Relaxed structures: Cmmm Nb5B6(010) on P-3m1 Ta2C(10-10)

3 cells of Nb5B6(010) on 2 of Ta2C(10-10), with [100] along [1-210]; the film is strained by −0.3% and −1.6% in the plane and +0.5% along its normal. The learned potential PET-MAD placed the film on the substrate, for up to three pairs of terminations. DFT then relaxed up to 6 Å on each side of the interface, with the rest of the substrate held and the rest of the film rigid, and the same atoms of each slab alone.

The interface (36 B, 10 C, 30 Nb and 20 Ta atoms), relaxed in r2SCAN+rVV10:
96
Lattice="3.1026 0 0 0 9.8703 0 0 0 50.4" pbc="T T F"
C 1.55 4.803 7.576
C 1.55 9.738 7.576
Ta 3.1 3.725 8.29
Ta 3.1 8.661 8.29
Ta 1.549 1.2 9.139
Ta 1.549 6.135 9.139
C 3.101 4.919 10.074
C 3.101 9.854 10.074
Ta 1.549 3.669 11.023
Ta 1.549 8.604 11.023
Ta 3.102 1.255 11.868
Ta 3.102 6.19 11.868
C 1.551 0 12.772
C 1.551 4.935 12.772
Ta 0 3.683 13.668
Ta 0 8.618 13.668
Ta 1.551 1.252 14.564
Ta 1.551 6.187 14.564
C 0 0.019 15.446
C 0 4.921 15.478
Ta 1.552 8.606 16.272
Ta 1.552 3.687 16.4
Ta 0 1.259 17.252
Ta 0.001 6.147 17.281
C 1.552 9.834 18.069
C 1.552 4.924 18.268
Ta 0 8.574 18.846
Ta 0.001 3.691 19.195
Ta 1.552 6.443 19.933
Ta 1.551 1.004 19.957
Nb 3.101 8.704 21.705
Nb 3.101 2.274 21.914
Nb 3.102 5.26 21.902
B 1.55 0.505 22.567
B 1.55 7.028 22.569
B 1.55 3.769 22.878
B 3.101 0.503 23.544
B 3.102 7.037 23.54
B 3.101 3.768 23.818
Nb 1.55 8.704 24.355
Nb 1.55 2.1 24.476
Nb 1.55 5.439 24.473
Nb 3.102 0.461 26.265
Nb 3.102 3.767 26.31
Nb 3.102 7.07 26.267
B 1.55 2.122 27.026
B 1.55 5.412 27.026
B 1.55 8.702 27.026
B 3.102 2.121 27.986
B 3.102 5.411 27.986
B 3.102 8.701 27.986
Nb 1.55 0.476 28.893
Nb 1.55 3.767 28.893
Nb 1.55 7.057 28.893
B 3.102 2.121 29.801
B 3.102 5.412 29.801
B 3.102 8.702 29.801
B 1.55 2.121 30.761
B 1.55 5.412 30.761
B 1.55 8.702 30.761
Nb 3.102 0.476 31.506
Nb 3.102 3.767 31.506
Nb 3.102 7.057 31.506
Nb 1.55 2.121 33.336
Nb 1.55 5.412 33.336
Nb 1.55 8.702 33.336
B 3.102 0.476 34.099
B 3.102 3.767 34.099
B 3.102 7.057 34.099
B 1.55 0.476 35.126
B 1.55 3.767 35.126
B 1.55 7.057 35.126
Nb 3.102 2.121 35.889
Nb 3.102 5.412 35.889
Nb 3.102 8.702 35.889
Nb 1.55 0.476 37.718
Nb 1.55 3.766 37.718
Nb 1.55 7.056 37.718
B 3.1 2.122 38.456
B 3.1 5.412 38.456
B 3.1 8.702 38.456
B 1.547 2.12 39.409
B 1.547 5.411 39.409
B 1.547 8.701 39.409
Nb 3.099 0.475 40.313
Nb 3.099 3.765 40.313
Nb 3.099 7.055 40.313
B 1.548 2.119 41.221
B 1.548 5.41 41.221
B 1.548 8.7 41.221
B 3.1 2.118 42.16
B 3.1 5.408 42.16
B 3.1 8.698 42.16
Nb 1.548 0.475 42.873
Nb 1.548 3.766 42.873
Nb 1.548 7.056 42.873

The slab of P-3m1 Ta2C(10-10) alone (10 C and 20 Ta atoms), relaxed in r2SCAN+rVV10:
30
Lattice="3.1026 0 0 0 9.8703 0 0 0 25.6" pbc="T T F"
C 1.55 4.803 6.673
C 1.55 9.738 6.673
Ta 3.1 3.725 7.387
Ta 3.1 8.661 7.387
Ta 1.549 1.2 8.236
Ta 1.549 6.135 8.236
C 3.101 4.919 9.171
C 3.101 9.854 9.171
Ta 1.549 3.669 10.12
Ta 1.549 8.604 10.12
Ta 3.102 1.255 10.966
Ta 3.102 6.19 10.966
C 1.551 0 11.87
C 1.551 4.935 11.87
Ta 0 3.683 12.765
Ta 0 8.618 12.765
Ta 1.551 1.252 13.661
Ta 1.551 6.187 13.661
C 0 0.001 14.55
C 0 4.936 14.55
Ta 1.552 3.69 15.452
Ta 1.552 8.625 15.452
Ta 0 1.241 16.352
Ta 0 6.176 16.352
C 1.552 4.905 17.259
C 1.552 9.841 17.259
Ta 0 3.619 18.127
Ta 0 8.555 18.128
Ta 1.552 1.26 18.936
Ta 1.552 6.196 18.936

The strained slab of Cmmm Nb5B6(010) alone (36 B and 30 Nb atoms), relaxed in r2SCAN+rVV10:
66
Lattice="3.1026 0 0 0 9.8703 0 0 0 34.56" pbc="T T F"
Nb 0.001 2.113 6.768
Nb 0.001 5.403 6.768
Nb 0.001 8.693 6.768
B 1.552 0.467 7.544
B 1.552 3.758 7.544
B 1.552 7.048 7.544
B 0.001 0.467 8.471
B 0.001 3.757 8.471
B 0.001 7.048 8.472
Nb 1.552 2.112 9.287
Nb 1.552 5.403 9.287
Nb 1.552 8.693 9.287
Nb 0.001 0.467 11.165
Nb 0.001 3.758 11.165
Nb 0.001 7.048 11.165
B 1.552 2.113 11.893
B 1.552 5.403 11.893
B 1.552 8.693 11.893
B 0.001 2.112 12.852
B 0.001 5.402 12.852
B 0.001 8.693 12.852
Nb 1.553 0.468 13.76
Nb 1.553 3.758 13.76
Nb 1.553 7.048 13.76
B 0.002 2.112 14.667
B 0.002 5.403 14.667
B 0.002 8.693 14.667
B 1.553 2.112 15.627
B 1.553 5.403 15.627
B 1.553 8.693 15.627
Nb 0.001 0.467 16.373
Nb 0.001 3.758 16.373
Nb 0.001 7.048 16.373
Nb 1.553 2.112 18.203
Nb 1.553 5.403 18.203
Nb 1.553 8.693 18.203
B 0.001 0.468 18.965
B 0.001 3.758 18.965
B 0.001 7.048 18.965
B 1.553 0.467 19.993
B 1.553 3.758 19.993
B 1.553 7.048 19.993
Nb 0.001 2.112 20.756
Nb 0.001 5.403 20.756
Nb 0.001 8.693 20.756
Nb 1.552 0.467 22.585
Nb 1.552 3.757 22.585
Nb 1.552 7.048 22.585
B 3.102 2.113 23.323
B 3.102 5.403 23.323
B 3.102 8.693 23.323
B 1.549 2.112 24.276
B 1.549 5.402 24.276
B 1.549 8.692 24.276
Nb 3.101 0.466 25.179
Nb 3.101 3.756 25.179
Nb 3.101 7.046 25.179
B 1.55 2.111 26.087
B 1.55 5.401 26.087
B 1.55 8.691 26.087
B 3.102 2.109 27.027
B 3.102 5.399 27.027
B 3.102 8.689 27.027
Nb 1.55 0.467 27.74
Nb 1.55 3.757 27.74
Nb 1.55 7.047 27.74

The interface (36 B, 10 C, 30 Nb and 20 Ta atoms), relaxed in r2SCAN+rVV10:
96
Lattice="3.1026 0 0 0 9.8703 0 0 0 50.4" pbc="T T F"
C 1.55 4.803 7.581
C 1.55 9.738 7.581
Ta 3.1 3.725 8.294
Ta 3.1 8.661 8.294
Ta 1.549 1.2 9.144
Ta 1.549 6.135 9.144
C 3.101 4.919 10.079
C 3.101 9.854 10.079
Ta 1.549 3.669 11.028
Ta 1.549 8.604 11.028
Ta 3.102 1.255 11.873
Ta 3.102 6.19 11.873
C 1.551 0 12.777
C 1.551 4.935 12.777
Ta 0 3.683 13.673
Ta 0 8.618 13.673
Ta 1.551 1.252 14.568
Ta 1.551 6.187 14.568
C 0 4.954 15.452
C 0 9.856 15.483
Ta 1.552 3.672 16.28
Ta 1.552 8.622 16.405
Ta 3.102 1.211 17.284
Ta 0 6.195 17.256
C 1.552 4.902 18.078
C 1.552 9.858 18.271
Ta 0.002 3.647 18.859
Ta 0.003 8.619 19.193
Ta 1.547 1.507 19.921
Ta 1.546 5.96 19.962
Nb 3.089 3.79 21.719
Nb 3.091 0.366 21.903
Nb 3.089 7.211 21.917
B 1.539 2.121 22.557
B 1.538 5.453 22.557
B 1.539 8.726 22.829
B 3.091 2.126 23.495
B 3.09 5.456 23.498
B 3.09 8.724 23.699
Nb 1.54 3.785 24.445
Nb 1.539 0.518 24.528
Nb 1.539 7.064 24.532
B 3.09 2.166 25.372
B 3.09 5.409 25.37
B 3.09 8.726 25.457
B 1.539 2.163 26.338
B 1.539 5.415 26.337
B 1.539 8.726 26.397
Nb 3.09 0.499 27.113
Nb 3.09 3.789 27.113
Nb 3.09 7.079 27.113
Nb 1.539 2.144 28.943
Nb 1.539 5.434 28.943
Nb 1.539 8.724 28.943
B 3.09 0.499 29.706
B 3.09 3.789 29.706
B 3.09 7.079 29.706
B 1.539 0.499 30.733
B 1.539 3.789 30.733
B 1.539 7.079 30.733
Nb 3.09 2.144 31.496
Nb 3.09 5.434 31.496
Nb 3.09 8.724 31.496
Nb 1.539 0.499 33.326
Nb 1.539 3.789 33.326
Nb 1.539 7.079 33.326
B 3.09 2.144 34.071
B 3.09 5.434 34.071
B 3.09 8.724 34.071
B 1.539 2.144 35.031
B 1.539 5.434 35.031
B 1.539 8.724 35.031
Nb 3.09 0.499 35.938
Nb 3.09 3.789 35.938
Nb 3.09 7.079 35.938
B 1.539 2.144 36.846
B 1.539 5.434 36.846
B 1.539 8.724 36.846
B 3.09 2.144 37.806
B 3.09 5.434 37.806
B 3.09 8.724 37.806
Nb 1.539 0.5 38.543
Nb 1.539 3.79 38.543
Nb 1.539 7.08 38.543
Nb 3.092 2.141 40.373
Nb 3.092 5.431 40.373
Nb 3.092 8.722 40.373
B 1.538 0.497 41.146
B 1.538 3.787 41.146
B 1.538 7.077 41.146
B 3.089 0.494 42.116
B 3.089 3.784 42.116
B 3.089 7.075 42.116
Nb 1.537 2.143 42.877
Nb 1.537 5.433 42.877
Nb 1.537 8.723 42.877

The strained slab of Cmmm Nb5B6(010) alone (36 B and 30 Nb atoms), relaxed in r2SCAN+rVV10:
66
Lattice="3.1026 0 0 0 9.8703 0 0 0 34.56" pbc="T T F"
Nb 3.094 0.491 6.784
Nb 3.094 3.782 6.784
Nb 3.094 7.072 6.784
B 1.542 2.136 7.504
B 1.542 5.426 7.504
B 1.542 8.716 7.504
B 3.094 2.136 8.405
B 3.094 5.427 8.406
B 3.094 8.717 8.406
Nb 1.542 0.491 9.355
Nb 1.542 3.781 9.355
Nb 1.542 7.072 9.355
B 3.094 2.136 10.265
B 3.094 5.426 10.265
B 3.094 8.717 10.265
B 1.542 2.136 11.212
B 1.542 5.426 11.213
B 1.542 8.717 11.213
Nb 3.094 0.491 11.976
Nb 3.094 3.781 11.976
Nb 3.094 7.072 11.976
Nb 1.542 2.136 13.806
Nb 1.542 5.427 13.806
Nb 1.542 8.717 13.806
B 3.094 0.491 14.568
B 3.094 3.782 14.568
B 3.094 7.072 14.568
B 1.542 0.491 15.595
B 1.542 3.781 15.595
B 1.542 7.072 15.595
Nb 3.094 2.136 16.358
Nb 3.094 5.427 16.358
Nb 3.094 8.717 16.358
Nb 1.542 0.491 18.188
Nb 1.542 3.781 18.188
Nb 1.542 7.072 18.188
B 3.094 2.136 18.933
B 3.094 5.427 18.933
B 3.094 8.717 18.933
B 1.542 2.136 19.893
B 1.542 5.426 19.893
B 1.542 8.717 19.893
Nb 3.094 0.491 20.801
Nb 3.094 3.782 20.801
Nb 3.094 7.072 20.801
B 1.543 2.136 21.708
B 1.543 5.427 21.708
B 1.543 8.717 21.708
B 3.094 2.136 22.668
B 3.094 5.427 22.668
B 3.094 8.717 22.668
Nb 1.543 0.492 23.405
Nb 1.543 3.782 23.405
Nb 1.543 7.072 23.405
Nb 3.095 2.134 25.236
Nb 3.095 5.424 25.236
Nb 3.095 8.714 25.236
B 1.542 0.49 26.008
B 1.542 3.78 26.008
B 1.542 7.07 26.008
B 3.092 0.487 26.978
B 3.092 3.777 26.978
B 3.092 7.067 26.978
Nb 1.54 2.135 27.739
Nb 1.54 5.426 27.739
Nb 1.54 8.716 27.739

The interface (36 B, 10 C, 30 Nb and 20 Ta atoms), relaxed in r2SCAN+rVV10:
96
Lattice="3.1026 0 0 0 9.8703 0 0 0 48" pbc="T T F"
Ta 1.554 1.325 6.587
Ta 1.554 6.26 6.587
C 0.001 0.079 7.167
C 0.001 5.014 7.167
Ta 1.55 3.771 8.069
Ta 1.55 8.706 8.069
Ta 3.101 1.305 9.099
Ta 3.101 6.24 9.099
C 1.551 4.931 9.912
C 1.551 9.866 9.912
Ta 3.101 3.688 10.799
Ta 3.101 8.623 10.799
Ta 1.551 1.252 11.726
Ta 1.551 6.187 11.726
C 0 0 12.622
C 0 4.935 12.622
Ta 1.551 3.683 13.518
Ta 1.551 8.618 13.518
Ta 0 6.174 14.415
Ta 0 1.239 14.488
C 1.552 4.912 15.301
C 1.552 0.016 15.382
Ta 0.001 3.625 16.165
Ta 0.001 8.584 16.165
Ta 1.552 6.139 17.072
Ta 1.552 1.112 17.364
C 0.001 4.969 17.989
C 0.001 9.678 18.157
Ta 1.552 3.769 18.748
Ta 1.552 8.269 18.708
Nb 0.002 5.964 20.191
Nb 0.002 2.534 20.636
Nb 0.001 9.396 20.602
B 1.553 4.304 21.189
B 1.553 7.635 21.211
B 1.553 1.015 21.529
B 0.002 4.325 22.176
B 0.002 7.612 22.188
B 0.002 1.02 22.498
Nb 1.553 5.968 22.957
Nb 1.553 2.713 23.123
Nb 1.553 9.208 23.127
Nb 0.002 4.333 24.903
Nb 0.002 7.594 24.909
Nb 0.002 1.031 24.958
B 1.553 2.675 25.671
B 1.553 5.965 25.671
B 1.553 9.255 25.671
B 0.002 2.675 26.631
B 0.002 5.965 26.631
B 0.002 9.255 26.631
Nb 1.553 1.03 27.539
Nb 1.553 4.32 27.539
Nb 1.553 7.61 27.539
B 0.002 2.675 28.446
B 0.002 5.965 28.446
B 0.002 9.255 28.446
B 1.553 2.675 29.406
B 1.553 5.965 29.406
B 1.553 9.255 29.406
Nb 0.002 1.03 30.152
Nb 0.002 4.32 30.152
Nb 0.002 7.61 30.152
Nb 1.553 2.675 31.981
Nb 1.553 5.965 31.981
Nb 1.553 9.255 31.981
B 0.002 1.03 32.744
B 0.002 4.32 32.744
B 0.002 7.61 32.744
B 1.553 1.03 33.771
B 1.553 4.32 33.771
B 1.553 7.61 33.771
Nb 0.002 2.675 34.534
Nb 0.002 5.965 34.534
Nb 0.002 9.255 34.534
Nb 1.553 1.03 36.364
Nb 1.553 4.32 36.364
Nb 1.553 7.61 36.364
B 0 2.675 37.102
B 0 5.965 37.102
B 0 9.255 37.102
B 1.55 2.674 38.054
B 1.55 5.964 38.054
B 1.55 9.254 38.054
Nb 3.102 1.028 38.958
Nb 3.102 4.319 38.958
Nb 3.102 7.609 38.958
B 1.551 2.673 39.866
B 1.551 5.963 39.866
B 1.551 9.253 39.866
B 0 2.671 40.805
B 0 5.961 40.805
B 0 9.251 40.805
Nb 1.551 1.029 41.518
Nb 1.551 4.319 41.518
Nb 1.551 7.609 41.518
